Relaxed surfaces of GaN (R3m)

Miller indices refer to the conventional cell with roughly a = 3.2 Å, c = 23.3 Å. A slab's termination, or an adsorbate's site, needn't be the most stable one. Unless it was free, the lattice is the bulk crystal's, which may come from another functional.

A (11-20) slab (21 Ga and 21 N atoms), relaxed in r2SCAN:
42
Lattice="5.5112 0 0 1.8371 7.7809 0 0 0 23.4856" pbc="T T F"
N 5.521 1.935 6.935
N 1.86 4.498 6.968
N 5.507 7.103 6.97
Ga 5.327 0.121 7.153
Ga 1.671 2.687 7.194
Ga 5.713 5.293 7.175
Ga 4.599 2.59 8.51
N 4.603 4.529 8.549
Ga 2.78 5.171 8.506
N 2.753 7.118 8.54
Ga 4.575 7.756 8.513
N 2.781 1.924 8.556
N 5.518 1.942 10.145
N 1.859 4.536 10.147
N 5.504 7.127 10.148
Ga 1.848 2.586 10.167
Ga 5.529 5.177 10.165
Ga 7.343 7.767 10.16
N 2.771 1.934 11.743
Ga 4.609 2.578 11.743
N 4.603 4.529 11.743
Ga 2.765 5.174 11.743
N 2.758 7.126 11.743
Ga 4.598 7.762 11.743
N 5.518 1.942 13.341
Ga 1.848 2.586 13.318
N 1.859 4.536 13.338
Ga 5.529 5.177 13.32
N 5.504 7.127 13.338
Ga 7.343 7.767 13.326
N 2.781 1.924 14.93
N 4.603 4.529 14.937
N 2.753 7.118 14.945
Ga 4.599 2.59 14.975
Ga 2.78 5.171 14.98
Ga 4.575 7.756 14.972
Ga 5.327 0.121 16.332
Ga 1.671 2.687 16.292
Ga 5.713 5.293 16.311
N 1.86 4.498 16.518
N 5.507 7.103 16.516
N 5.521 1.935 16.551

A (10-11) slab (15 Ga and 15 N atoms), relaxed in r2SCAN with the first 10 atoms held:
30
Lattice="3.1819 0 0 -1.5909 7.835 0 0 0 26.3311" pbc="T T F"
N 0 4.945 10.923
Ga 0 3.009 11.151
N 0 7.735 12.443
Ga 0 5.798 12.672
N 0 2.583 13.051
Ga 0 0.644 13.28
N 1.591 5.268 13.659
Ga 1.591 3.332 13.888
N 0 0.223 15.18
Ga 1.591 6.121 15.408
N 0 7.067 6.994
Ga -0.001 5.333 7.466
Ga 0 0.049 7.583
N -0.001 1.92 7.72
N 1.59 4.587 8.195
Ga 1.59 2.637 8.373
N 1.591 7.419 9.711
Ga 1.591 5.517 9.959
N 1.591 2.277 10.368
Ga 1.591 0.337 10.477
N 1.591 2.896 15.841
Ga 1.591 0.951 15.98
N 0 5.609 16.419
Ga 0 3.693 16.571
N 1.591 0.544 17.953
Ga 0 6.439 18.236
N 0 3.199 18.637
Ga 0 1.289 18.683
Ga 1.591 4.122 19.129
N 1.591 5.927 19.125

A (1 0 -1 13) slab (42 Ga and 42 N atoms), relaxed in r2SCAN with the first 36 atoms held:
84
Lattice="6.3637 0 0 -1.5909 14.2523 0 0 0 23.4317" pbc="T T F"
N 1.591 1.343 9.979
N 4.773 1.343 9.979
N 0 11.1 10.147
N 3.182 11.1 10.147
Ga 1.591 12.222 10.108
Ga 4.773 12.222 10.108
N 0 6.606 10.314
N 3.182 6.606 10.314
Ga 1.591 7.725 10.279
Ga 4.773 7.725 10.279
Ga 1.591 3.232 10.444
Ga 4.773 3.232 10.444
N 0 3.652 11.483
N 3.182 3.652 11.483
Ga 1.591 0.278 11.613
Ga 4.773 0.278 11.613
N 1.591 13.409 11.652
N 4.773 13.409 11.652
N 1.591 8.915 11.819
N 4.773 8.915 11.819
Ga 0 10.034 11.784
Ga 3.182 10.034 11.784
Ga 0 5.541 11.949
Ga 3.182 5.541 11.949
N 1.591 5.96 12.988
N 4.773 5.96 12.988
Ga 0 2.587 13.117
Ga 3.182 2.587 13.117
N 1.591 1.465 13.156
N 4.773 1.465 13.156
N 0 11.223 13.323
N 3.182 11.223 13.323
Ga 1.591 12.343 13.288
Ga 4.773 12.343 13.288
Ga 1.591 7.85 13.453
Ga 4.773 7.85 13.453
N 0.83 11 7.029
N 2.351 11 7.03
N -0.011 6.489 7.111
N 3.193 6.489 7.11
N 0 2.019 7.299
N 3.181 2.043 7.288
Ga 1.591 7.367 7.299
Ga 4.773 7.415 7.288
Ga 1.587 2.932 7.482
Ga 4.777 2.93 7.479
Ga 0.098 12.618 7.632
Ga 3.084 12.618 7.633
N 4.773 13.213 8.326
N 4.773 8.912 8.513
Ga 0.086 9.911 8.531
Ga 3.096 9.911 8.531
N 1.591 13.405 8.502
Ga -0.005 5.422 8.737
Ga 3.186 5.42 8.734
N 1.591 8.73 8.654
N 1.589 4.329 8.8
N 4.774 4.322 8.801
Ga 0 0.926 8.883
Ga 3.182 1.001 8.915
N 0 8.288 14.477
N 3.182 8.266 14.483
N 0.001 3.798 14.665
N 3.18 3.799 14.666
Ga 1.589 4.9 14.666
Ga 4.774 4.899 14.668
Ga 4.772 0.425 14.846
N 1.588 13.556 14.845
N 4.774 13.557 14.841
Ga 1.591 0.39 14.861
Ga 3.182 10.12 15.049
Ga 0 10.189 15.041
Ga 0 7.008 15.906
Ga 3.182 6.984 15.921
N 1.574 10.573 15.982
N 4.792 10.574 15.981
Ga 0.003 2.509 16.105
Ga 3.177 2.509 16.105
N 1.586 6.103 16.177
N 4.778 6.103 16.178
Ga 1.981 12.328 16.327
Ga 4.382 12.328 16.327
N 1.59 1.621 16.359
N 4.772 1.639 16.351

A (10-14) slab (15 Ga and 15 N atoms), relaxed in r2SCAN with the first 12 atoms held:
30
Lattice="3.1819 0 0 0 8.6048 0 0 0 26.6772" pbc="T T F"
N 0 5.68 11.399
N 1.591 2.941 11.677
N 0 0.203 11.954
Ga 0 3.916 12.232
Ga 1.591 1.175 12.511
Ga 0 7.044 12.786
N 1.591 6.856 13.891
N 0 4.117 14.168
N 1.591 1.38 14.445
Ga 1.591 5.093 14.724
Ga 0 2.351 15.002
Ga 1.591 8.221 15.278
N 0 6.477 7.009
Ga 1.591 7.202 7.641
Ga 0 4.875 7.982
N 1.591 4.483 8.895
N 0 1.786 9.164
N 1.591 7.661 9.483
Ga 1.591 2.627 9.695
Ga 0 0.099 9.984
Ga 1.591 5.91 10.354
N 0 8.038 16.343
N 1.591 5.3 16.67
N 0 2.57 16.997
Ga 1.591 3.531 17.292
Ga 0 6.302 17.26
Ga 0 0.759 17.908
N 1.591 0.561 18.859
N 0 6.417 19.167
Ga 1.591 7.379 19.4
